Relaxed structures from a DFT study of an O vacancy holding one H in amorphous Ga-Zn oxide (Ga:Zn = 2:1)

They can include metastable forms and reference structures, such as a clean host or a free molecule. Learned potentials proposed many of the starting structures, and made any amorphous part.

A periodic cell (Ga48HO95Zn24, charge +1), relaxed in r2SCAN:
168
Lattice="12.9388 0 0 0 12.9388 0 0 0 12.9388" pbc="T T T"
Zn 0.509 2.953 0.003
Ga 5.647 4.796 0.136
O 10.127 12.284 0.082
O 7.515 1.273 0.249
O 3.886 5.379 0.235
O 4.168 8.479 0.338
O 8.835 4.954 0.518
Zn 3.868 12.845 0.453
Ga 9.309 0.964 0.637
O 6.163 6.558 0.617
Zn 10.572 3.959 0.681
O 6.919 9.401 0.696
Ga 5.164 9.987 0.86
Ga 0.868 7.341 1.179
O 11.738 10.161 1.15
O 10.616 2.143 1.25
O 2.037 12.443 1.349
Ga 4.311 6.94 1.355
O 6.051 3.682 1.53
Ga 6.35 1.815 1.586
O 9.598 8.035 1.638
Ga 9.382 6.246 1.741
O 4.875 0.739 1.815
Ga 10.705 11.711 1.766
O 0.577 2.513 1.87
O 2.508 7.143 2.124
Zn 8.184 9.462 2.141
Ga 12.012 1.47 2.228
O 12.346 12.597 2.15
H 7.456 11.463 2.294
O 9.448 0.175 2.441
O 10.658 5.024 2.367
O 12.454 7.513 2.362
Ga 11.173 8.87 2.363
O 4.785 10.177 2.607
O 9.815 10.391 2.781
O 2.982 4.155 2.937
Ga 1.137 11.985 2.936
Zn 6.524 5.085 3.017
O 4.993 6.485 3.076
Ga 1.233 3.535 3.208
O 1.224 10.068 3.235
O 7.127 1.419 3.254
O 8.296 5.947 3.372
Ga 2.489 5.894 3.481
Zn 3.121 9.968 3.499
Ga 7.723 12.526 3.462
O 0.754 5.254 3.576
Zn 4.623 12.89 3.65
Zn 4.27 3.315 3.918
Ga 9.727 4.668 3.911
O 7.352 9.023 3.875
Zn 9.767 1.445 3.974
O 11.674 1.851 4.01
Zn 12.365 6.531 4.118
Ga 5.893 10.087 4.138
O 2.997 11.878 4.101
O 11.519 9.129 4.259
O 5.984 3.97 4.47
O 6.149 11.859 4.46
O 9.064 3.143 4.58
O 0.633 12.661 4.648
Ga 0.369 9.3 4.717
Zn 9.952 10.136 4.676
O 4.72 1.629 4.778
Ga 6.582 2.269 4.828
Ga 4.812 7.135 4.817
Zn 7.824 7.413 4.785
O 1.347 2.732 4.856
O 8.757 0.112 4.961
O 10.81 5.739 4.972
O 4.514 8.995 4.993
Ga 0.079 1.359 5.177
O 3.181 6.291 5.174
O 0.72 7.569 5.304
O 6.271 6.767 5.847
Ga 2.114 11.841 5.783
O 0.938 10.381 6.111
O 8.941 10.616 6.131
O 9.166 7.883 6.301
Ga 9.877 6.194 6.435
Zn 3.78 1.59 6.451
O 7.188 2.116 6.541
Ga 1.923 6.68 6.545
Zn 8.871 3.166 6.553
Ga 1.172 3.528 6.575
O 8.402 5.073 6.556
Ga 8.934 12.401 6.629
O 2.169 0.524 6.734
O 12.68 2.294 6.801
O 3.601 11.1 6.913
O 2.95 3.288 7.023
O 0.624 5.279 6.995
Zn 4.068 9.254 6.996
Ga 6.792 5.669 7.263
Ga 9.086 9.353 7.441
O 10.539 12.777 7.416
O 2.382 8.201 7.592
Zn 0.815 9.322 7.707
O 4.876 0.816 7.912
O 7.581 12.521 7.909
Ga 6.673 1.214 8.045
Ga 11.405 1.486 7.993
O 9.842 2.51 8.003
O 10.695 5.712 8
O 5.711 4.465 8.137
O 3.012 5.827 8.116
O 12.762 0.102 8.348
Ga 3.857 4.232 8.316
O 10.571 10.012 8.347
Ga 4.148 12.111 8.34
Ga 12.498 6.002 8.393
O 4.872 8.136 8.375
Ga 1.526 0.622 8.468
O 12.669 7.805 8.488
O 7.722 9.614 8.624
Ga 11.57 11.655 8.645
O 7.624 6.601 8.698
Ga 3.35 7.383 9.083
Ga 9.338 6.155 9.213
Zn 6.574 8.157 9.24
O 0.013 10.316 9.211
Ga 7.272 11.272 9.257
O 1.602 2.194 9.414
O 2.626 12.378 9.37
Ga 11.559 8.927 9.484
O 5.399 11.273 9.469
O 7.126 1.934 9.697
O 11.637 2.167 9.807
Zn 9.671 2.888 9.909
Zn 6.105 3.561 9.921
O 10.201 7.63 9.902
O 4.12 3.355 9.994
O 12.855 5.266 10.034
Zn 0.173 3.339 10.164
Zn 1.642 10.91 10.183
O 11.027 12.25 10.318
O 9.242 4.751 10.393
O 3.095 9.601 10.421
Ga 2.836 2.279 10.799
O 2.91 6.821 10.812
O 7.987 11.837 10.823
Ga 4.766 10.245 10.891
O 5.97 8.803 11.007
Zn 7.798 0.828 11.192
Ga 11.338 0.899 11.188
O 11.094 9.5 11.405
Zn 9.755 11.309 11.392
O 9.63 1.625 11.544
O 6.557 4.603 11.502
O 1.87 3.66 11.673
Ga 10.094 7.883 11.745
Ga 8.229 5.325 11.807
Ga 12.378 5.641 11.819
O 8.317 7.252 11.836
Ga 2.518 5.39 11.93
Zn 2.694 8.47 11.944
O 0.714 11.332 11.853
O 2.775 0.885 12.018
O 12.801 1.146 12.315
O 11.928 3.929 12.255
Ga 6.712 7.987 12.485
Ga 12.642 9.969 12.541
O 4.659 11.195 12.514
O 11.178 6.739 12.576
Ga 1.209 12.895 12.695
O 0.967 8.654 12.808
O 0.984 5.934 12.864

A periodic cell (Ga48HO95Zn24, charge +1), relaxed in HSE06:
168
Lattice="12.9388 0 0 0 12.9388 0 0 0 12.9388" pbc="T T T"
Zn 0.511 2.948 0.006
Ga 5.654 4.799 0.133
O 10.106 12.279 0.094
O 3.896 5.381 0.221
O 7.524 1.281 0.256
O 4.176 8.48 0.343
O 8.844 4.967 0.515
Zn 3.868 12.854 0.456
Ga 9.309 0.959 0.647
O 6.162 6.561 0.601
Zn 10.574 3.957 0.692
O 6.927 9.397 0.703
Ga 5.176 9.983 0.864
O 11.726 10.154 1.14
O 10.618 2.134 1.244
Ga 0.874 7.342 1.173
Ga 4.316 6.937 1.347
O 2.028 12.455 1.352
O 6.057 3.681 1.519
Ga 6.356 1.817 1.59
O 9.604 8.021 1.678
O 4.878 0.753 1.815
Ga 9.376 6.239 1.757
Ga 10.7 11.707 1.765
O 0.564 2.513 1.877
O 2.511 7.126 2.111
Ga 12.006 1.462 2.229
Zn 8.191 9.444 2.156
O 12.338 12.591 2.151
H 7.451 11.469 2.297
O 9.45 0.18 2.446
O 10.647 5.018 2.377
O 12.463 7.516 2.355
Ga 11.179 8.867 2.36
O 4.792 10.171 2.606
O 9.82 10.395 2.782
O 2.972 4.148 2.937
Ga 1.129 11.985 2.933
Zn 6.522 5.077 3.021
O 4.993 6.485 3.068
Ga 1.225 3.534 3.206
O 1.228 10.075 3.236
O 7.122 1.418 3.264
O 8.294 5.936 3.381
Ga 2.488 5.887 3.469
Zn 3.127 9.983 3.494
Ga 7.726 12.528 3.47
O 0.757 5.252 3.573
Zn 4.628 12.89 3.652
Zn 4.264 3.303 3.91
Ga 9.726 4.673 3.924
O 7.345 9.018 3.882
Zn 9.763 1.445 3.984
O 11.676 1.828 4.01
Zn 12.369 6.53 4.114
Ga 5.893 10.084 4.135
O 3.001 11.876 4.109
O 11.532 9.135 4.249
O 5.975 3.953 4.459
O 6.152 11.85 4.455
O 9.084 3.148 4.593
O 0.643 12.668 4.639
Ga 0.375 9.3 4.709
Zn 9.978 10.154 4.673
O 4.71 1.625 4.783
Ga 6.562 2.258 4.834
Ga 4.809 7.132 4.808
Zn 7.817 7.416 4.802
O 1.332 2.742 4.855
O 8.762 0.101 4.966
O 10.803 5.752 4.975
O 4.524 8.987 4.995
Ga 0.083 1.359 5.174
O 3.175 6.299 5.157
O 0.718 7.573 5.304
O 6.258 6.75 5.843
Ga 2.114 11.834 5.782
O 0.94 10.376 6.102
O 8.972 10.618 6.136
O 9.161 7.882 6.318
Ga 9.876 6.198 6.439
Zn 3.767 1.579 6.457
O 7.178 2.109 6.54
Ga 1.921 6.676 6.533
Zn 8.856 3.17 6.561
Ga 1.165 3.529 6.573
O 8.402 5.081 6.569
Ga 8.937 12.397 6.634
O 2.159 0.511 6.735
O 12.683 2.288 6.798
O 3.591 11.093 6.925
O 2.939 3.28 7.025
O 0.627 5.28 7.003
Zn 4.062 9.248 6.995
Ga 6.788 5.672 7.267
Ga 9.092 9.358 7.446
O 10.529 12.784 7.435
O 2.377 8.183 7.592
Zn 0.812 9.313 7.699
O 4.872 0.799 7.903
O 7.577 12.52 7.902
Ga 6.663 1.205 8.042
Ga 11.401 1.491 7.992
O 9.852 2.525 8.005
O 10.693 5.726 8.002
O 5.708 4.465 8.135
O 3.022 5.813 8.098
O 12.754 0.109 8.346
Ga 3.86 4.22 8.307
Ga 4.138 12.105 8.345
Ga 12.494 6.007 8.395
O 4.861 8.135 8.384
O 10.573 10.019 8.353
Ga 1.517 0.62 8.465
O 12.665 7.806 8.499
O 7.717 9.626 8.611
O 7.614 6.602 8.7
Ga 11.571 11.661 8.653
Ga 3.352 7.354 9.068
Ga 9.328 6.164 9.207
Zn 6.569 8.172 9.237
O 0.017 10.321 9.198
Ga 7.263 11.278 9.249
O 1.605 2.185 9.417
O 2.618 12.383 9.365
Ga 11.563 8.937 9.482
O 5.396 11.278 9.474
O 7.093 1.921 9.694
O 11.645 2.171 9.805
Zn 9.698 2.908 9.913
Zn 6.096 3.561 9.925
O 10.182 7.647 9.878
O 4.112 3.348 9.984
O 12.847 5.264 10.03
Zn 0.185 3.341 10.155
Zn 1.639 10.917 10.192
O 11.045 12.251 10.331
O 9.237 4.767 10.39
O 3.102 9.632 10.452
Ga 2.833 2.278 10.799
O 2.91 6.816 10.799
O 7.983 11.846 10.806
Ga 4.774 10.259 10.905
O 5.978 8.818 11.015
Zn 7.794 0.838 11.192
Ga 11.344 0.909 11.182
O 11.116 9.482 11.392
Zn 9.746 11.339 11.389
O 9.634 1.621 11.532
O 6.567 4.601 11.507
O 1.876 3.662 11.673
Ga 10.103 7.876 11.716
Ga 8.232 5.334 11.809
Ga 12.385 5.636 11.816
O 8.326 7.258 11.84
Ga 2.522 5.391 11.927
Zn 2.702 8.469 11.94
O 0.712 11.329 11.866
O 2.773 0.887 12.017
O 12.806 1.143 12.308
O 11.936 3.936 12.27
O 11.183 6.741 12.548
Ga 6.722 7.994 12.484
Ga 12.644 9.96 12.541
O 4.681 11.2 12.53
Ga 1.209 12.893 12.694
O 0.99 5.944 12.85
O 0.974 8.656 12.812
